Relaxed surfaces of NbTi2Mo2 (I4/mmm)

Miller indices refer to the conventional cell with roughly a = 3.2 Å, c = 16.2 Å. A slab's termination, or an adsorbate's site, needn't be the most stable one. Unless it was free, the lattice is the bulk crystal's, which may come from another functional.

A (001) slab (2 Mo, 1 Nb and 2 Ti atoms), relaxed in r2SCAN:
5
Lattice="3.2154 0 0 0 3.2154 0 0 0 20.914" pbc="T T F"
Ti 0 0 7.441
Mo 1.608 1.608 8.81
Nb 0 0 10.457
Mo 1.608 1.608 12.104
Ti 0 0 13.473

A (001) slab with O added as an adsorbate (8 Mo, 4 Nb, 1 O and 8 Ti atoms), relaxed in r2SCAN with the first 12 atoms held:
21
Lattice="6.4307 0 0 0 6.4307 0 0 0 20.914" pbc="T T F"
Ti 0 0 6.191
Ti 3.215 0 6.191
Ti 0 3.215 6.191
Ti 3.215 3.215 6.191
Mo 1.608 1.608 7.56
Mo 4.823 1.608 7.56
Mo 1.608 4.823 7.56
Mo 4.823 4.823 7.56
Nb 0 0 9.207
Nb 3.215 0 9.207
Nb 0 3.215 9.207
Nb 3.215 3.215 9.207
Mo 4.823 4.823 10.685
Mo 1.607 1.607 10.916
Mo 4.823 1.608 10.884
Mo 1.608 4.823 10.884
Ti 3.299 3.299 12.276
Ti 6.345 3.302 12.277
Ti 3.302 6.345 12.277
Ti 6.342 6.342 12.279
O 4.819 4.819 12.85
